Relaxed structures: I41/amd Sn(100) on P31c Ge3N4(10-10)

5 cells of Sn(100) on 2 of Ge3N4(10-10), with [010] along [0001]; the film is strained by +3.1% and +1.7% in the plane and −3.1% along its normal. The learned potential PET-MAD placed the film on the substrate, for up to three pairs of terminations. DFT then relaxed up to 6 Å on each side of the interface, with the rest of the substrate held and the rest of the film rigid, and the same atoms of each slab alone.

The interface (Ge72N96Sn40), relaxed in r2SCAN+rVV10:
208
Lattice="5.9356 0 0 0 16.4147 0 0 0 44.8" pbc="T T F"
Ge 5.858 0.799 6.811
Ge 5.858 9.007 6.811
N 1.714 1.063 6.958
N 1.714 9.271 6.958
N 2.252 4.078 7.166
N 2.252 12.286 7.166
N 4.511 1.734 7.442
N 0.108 7.285 7.393
N 4.511 9.942 7.442
N 0.108 15.492 7.393
Ge 2.747 2.467 7.506
Ge 2.747 10.674 7.506
N 3.145 6.63 7.784
N 3.145 14.837 7.784
Ge 1.814 7.738 8.053
Ge 1.814 15.945 8.053
Ge 2.812 4.948 8.629
Ge 4.748 6.827 8.616
Ge 2.812 13.155 8.629
Ge 4.748 15.034 8.616
N 4.598 5.161 9.341
N 4.598 13.368 9.341
Ge 4.685 1.698 9.355
Ge 4.685 9.905 9.355
N 3.068 2.528 9.456
N 3.068 10.736 9.456
N 1.698 0.004 9.828
N 1.698 8.212 9.828
N 0.208 2.604 9.863
N 4.726 8.18 9.862
N 0.208 10.812 9.863
N 4.726 16.387 9.862
N 1.564 5.278 10.005
N 1.564 13.486 10.005
Ge 5.91 4.372 10.342
Ge 5.91 12.579 10.342
Ge 1.727 1.727 10.408
Ge 1.727 9.935 10.408
Ge 1.751 6.816 10.991
Ge 1.751 15.023 10.991
Ge 4.731 7.851 11.635
Ge 4.731 16.058 11.635
N 0.26 6.886 12.052
N 3.227 6.915 12.069
N 0.26 15.093 12.052
N 3.227 15.122 12.069
N 1.616 1.777 12.238
N 5.563 4.104 12.166
N 1.616 9.984 12.238
N 5.563 12.311 12.166
N 4.583 1.226 12.556
N 4.583 9.433 12.556
Ge 5.935 2.436 12.846
Ge 5.935 10.643 12.846
Ge 5.935 5.526 13.27
Ge 5.935 13.734 13.27
Ge 2.967 1.423 13.431
Ge 2.967 9.63 13.431
Ge 2.967 6.54 13.855
Ge 2.967 14.747 13.855
N 1.616 5.329 14.145
N 1.616 13.537 14.145
N 2.595 0 14.535
N 4.583 5.88 14.463
N 2.595 8.207 14.535
N 4.583 14.088 14.463
N 0.26 2.811 14.633
N 3.227 2.782 14.649
N 0.26 11.019 14.633
N 3.227 10.99 14.649
Ge 1.762 3.767 15.104
Ge 1.762 11.975 15.104
Ge 4.73 2.712 15.713
Ge 4.73 10.92 15.713
Ge 2.967 0.245 16.32
Ge 4.73 5.831 16.296
Ge 2.967 8.452 16.32
Ge 4.73 14.039 16.296
N 4.583 1.101 16.587
N 4.583 9.309 16.587
N 1.767 4.104 16.905
N 4.735 4.104 16.905
N 0.26 6.717 16.921
N 3.227 6.717 16.888
N 1.767 12.311 16.905
N 4.735 12.311 16.905
N 0.26 14.925 16.921
N 3.227 14.925 16.888
N 1.616 1.101 17.223
N 1.616 9.309 17.223
Ge 5.935 0.245 17.49
Ge 1.762 5.831 17.514
Ge 5.935 8.452 17.49
Ge 1.762 14.039 17.514
Ge 1.762 2.712 18.096
Ge 1.762 10.92 18.096
Ge 4.73 3.767 18.706
Ge 4.73 11.975 18.706
N 0.26 2.782 19.16
N 3.227 2.811 19.177
N 0.26 10.99 19.16
N 3.227 11.019 19.177
N 5.563 0 19.274
N 1.616 5.88 19.346
N 5.563 8.207 19.274
N 1.616 14.088 19.346
N 4.583 5.329 19.664
N 4.583 13.537 19.664
Ge 5.935 6.54 19.954
Ge 5.935 14.747 19.954
Ge 5.935 1.423 20.378
Ge 5.935 9.63 20.378
Ge 2.967 5.526 20.539
Ge 2.967 13.734 20.539
Ge 2.967 2.436 20.963
Ge 2.967 10.643 20.963
N 1.616 1.226 21.253
N 1.616 9.433 21.253
N 4.583 1.777 21.571
N 2.595 4.104 21.643
N 4.583 9.984 21.571
N 2.595 12.311 21.643
N 0.26 6.915 21.74
N 0.26 15.122 21.74
N 3.227 6.886 21.757
N 3.227 15.093 21.757
Ge 1.762 7.868 22.201
Ge 1.76 16.078 22.215
Ge 4.731 6.805 22.808
Ge 4.732 15.026 22.82
Ge 4.721 1.755 23.408
Ge 2.963 4.36 23.443
Ge 4.7 9.97 23.4
Ge 2.956 12.583 23.439
N 4.57 5.241 23.785
N 4.561 13.458 23.793
N 4.724 8.218 23.948
N 1.751 0.001 24.004
N 4.756 0.018 23.975
N 3.202 2.621 24.001
N 0.245 2.671 24.021
N 1.749 8.221 23.99
N 3.185 10.835 23.968
N 0.221 10.902 23.972
N 1.649 5.22 24.419
N 1.639 13.414 24.424
Ge 1.688 9.971 24.533
Ge 1.719 1.733 24.599
Ge 0.004 4.374 24.706
Ge 5.925 12.589 24.716
Ge 1.728 6.869 25.234
Ge 1.763 15.054 25.264
Ge 4.748 7.862 25.723
Ge 4.769 16.048 25.762
N 0.211 6.89 26.239
N 0.231 15.043 26.265
N 1.554 1.691 26.446
N 1.524 9.945 26.366
N 3.129 15.458 26.423
N 5.637 4.078 26.504
N 3.086 7.28 26.468
N 4.524 9.494 26.512
N 5.592 12.245 26.511
N 4.55 1.22 26.689
Ge 5.894 2.371 27.136
Ge 5.881 10.552 27.146
Ge 2.86 0.743 27.333
Ge 2.876 9.148 27.254
Sn 0.023 5.61 27.893
Sn 0.022 13.731 27.908
Sn 3.035 6.194 28.562
Sn 2.95 13.413 28.958
Sn 0.004 2.874 29.796
Sn 2.893 8.944 29.85
Sn 5.864 9.811 29.793
Sn 2.721 16.201 29.806
Sn 2.968 3.418 29.888
Sn 5.705 16.228 30.035
Sn 2.887 11.638 31.493
Sn 2.87 1.436 32.266
Sn 5.845 11.369 32.285
Sn 2.874 4.949 32.365
Sn 5.833 8.095 32.443
Sn 5.81 14.483 32.439
Sn 5.842 4.801 32.455
Sn 2.842 14.548 32.548
Sn 5.837 1.569 32.563
Sn 2.864 7.93 32.585
Sn 2.867 3.002 35.228
Sn 5.836 3.265 35.231
Sn 2.867 6.285 35.228
Sn 5.836 6.548 35.231
Sn 2.867 9.568 35.228
Sn 5.836 9.83 35.231
Sn 2.867 12.851 35.228
Sn 5.836 13.113 35.231
Sn 2.867 16.134 35.228
Sn 5.836 16.396 35.231
Sn 2.858 1.452 37.883
Sn 5.827 1.528 37.89
Sn 2.858 4.735 37.883
Sn 5.827 4.811 37.89
Sn 2.858 8.018 37.883
Sn 5.827 8.094 37.89
Sn 2.858 11.301 37.883
Sn 5.827 11.377 37.89
Sn 2.858 14.584 37.883
Sn 5.827 14.659 37.89

The strained slab of I41/amd Sn(100) alone (Sn40), relaxed in r2SCAN+rVV10:
40
Lattice="5.9356 0 0 0 16.4147 0 0 0 21.6" pbc="T T F"
Sn 5.816 3.179 6.701
Sn 5.812 6.292 6.734
Sn 2.845 6.536 6.713
Sn 2.845 9.622 6.721
Sn 5.813 9.832 6.748
Sn 5.813 12.938 6.711
Sn 2.845 16.289 6.702
Sn 2.849 3.084 6.801
Sn 2.845 13.113 6.764
Sn 5.813 16.273 6.808
Sn 2.848 4.885 9.313
Sn 5.814 8.028 9.27
Sn 2.848 11.365 9.286
Sn 2.851 1.475 9.387
Sn 5.818 1.54 9.35
Sn 5.816 4.719 9.398
Sn 2.846 8.105 9.41
Sn 5.816 11.353 9.411
Sn 5.818 14.533 9.351
Sn 2.85 14.73 9.384
Sn 2.851 3.016 12.244
Sn 5.82 3.279 12.247
Sn 2.851 6.299 12.244
Sn 5.82 6.562 12.247
Sn 2.851 9.582 12.244
Sn 5.82 9.845 12.247
Sn 2.851 12.865 12.244
Sn 5.82 13.127 12.247
Sn 2.851 16.148 12.244
Sn 5.82 16.41 12.247
Sn 2.842 1.466 14.898
Sn 5.81 1.542 14.905
Sn 2.842 4.749 14.898
Sn 5.81 4.825 14.905
Sn 2.842 8.032 14.898
Sn 5.81 8.108 14.905
Sn 2.842 11.315 14.898
Sn 5.81 11.391 14.905
Sn 2.842 14.598 14.898
Sn 5.81 14.673 14.905
